Relaxed point defects in HfTi3N4 (Cmmm)

Each is one defect in a periodic cell, named by the atoms that it adds and removes. Nearby atoms may have rearranged, and its site needn't be the most stable one. Unless it was free, the lattice is the bulk crystal's, which may come from another functional.

Si in place of one N atom (Hf12N47SiTi36), relaxed in r2SCAN:
96
Lattice="6.0981 -8.6307 0 6.0981 8.6307 0 -6.0981 0 9.1806" pbc="T T T"
Si 6.098 -6.372 0
Hf 3.065 -4.325 0
Hf 9.132 -4.325 0
Ti 6.098 -4.089 0
N 3.051 -2.133 0
N 6.098 -2.1 0
N 9.146 -2.133 0
Ti 3.056 -0.005 0
Hf 6.098 0.022 0
Ti 9.14 -0.005 0
N 3.097 2.115 0
N 9.099 2.115 0
N 6.098 2.2 0
Ti 6.098 4.302 0
N 6.098 6.375 0
Hf 6.098 8.495 0
N 4.604 -4.278 1.549
N 7.592 -4.278 1.549
Ti 1.532 -2.17 1.542
Ti 4.567 -2.139 1.537
Ti 7.63 -2.139 1.537
N 1.588 -0.037 1.544
N 4.532 0.012 1.537
N 7.664 0.012 1.537
N 10.608 -0.037 1.544
Ti 4.587 2.167 1.53
Ti 7.609 2.167 1.53
N 4.614 4.312 1.53
N 7.583 4.312 1.53
Ti 4.566 6.461 1.542
Ti 4.456 -6.522 1.629
Ti 1.642 2.108 1.629
N 3.007 -6.505 3.1
Hf 3.046 -4.308 3.065
Ti 6.098 -4.301 3.06
N 0 -2.194 3.062
N 6.098 -2.185 3.06
N 3.052 -2.127 3.068
Hf 0 -0.004 3.054
Ti 3.054 -0.014 3.071
Hf 6.098 -0.001 3.066
Ti 9.142 -0.014 3.071
N 3.091 2.126 3.1
N 0 2.186 3.094
N 6.098 2.19 3.061
Hf 3.052 4.323 3.065
Ti 6.098 4.314 3.067
N 3.046 6.504 3.068
N 1.478 -4.315 4.595
N 4.62 -4.315 4.586
Ti -1.516 -2.16 4.589
Ti 1.516 -2.16 4.589
Ti 4.582 -2.16 4.592
Ti 7.615 -2.16 4.592
N -1.565 -0.005 4.584
N 1.565 -0.005 4.584
N 4.533 -0.005 4.597
N 7.663 -0.005 4.597
Ti -1.52 2.158 4.602
Ti 1.52 2.158 4.602
Ti 4.578 2.158 4.579
Ti 7.619 2.158 4.579
N 1.478 4.316 4.586
N 4.62 4.316 4.595
N 3.091 -6.505 6.081
Ti 0 -4.301 6.12
Hf 3.052 -4.308 6.115
N 0 -2.185 6.121
N 6.098 -2.194 6.119
N 3.046 -2.127 6.113
Ti -3.044 -0.014 6.109
Hf 0 -0.001 6.114
Ti 3.044 -0.014 6.109
Hf 6.098 -0.004 6.126
N 3.007 2.126 6.081
N 0 2.19 6.12
N 6.098 2.186 6.087
Ti 0 4.314 6.114
Hf 3.046 4.323 6.115
N 3.052 6.504 6.113
Ti 1.642 -6.522 7.552
N -1.494 -4.278 7.632
N 1.494 -4.278 7.632
Ti 4.566 -2.17 7.639
Ti -1.531 -2.139 7.643
Ti 1.531 -2.139 7.643
N -4.51 -0.037 7.637
N -1.566 0.012 7.644
N 1.566 0.012 7.644
N 4.51 -0.037 7.637
Ti 4.456 2.108 7.552
Ti 1.532 6.461 7.639
Ti -1.511 2.167 7.65
Ti 1.511 2.167 7.65
N -1.485 4.312 7.65
N 1.485 4.312 7.65
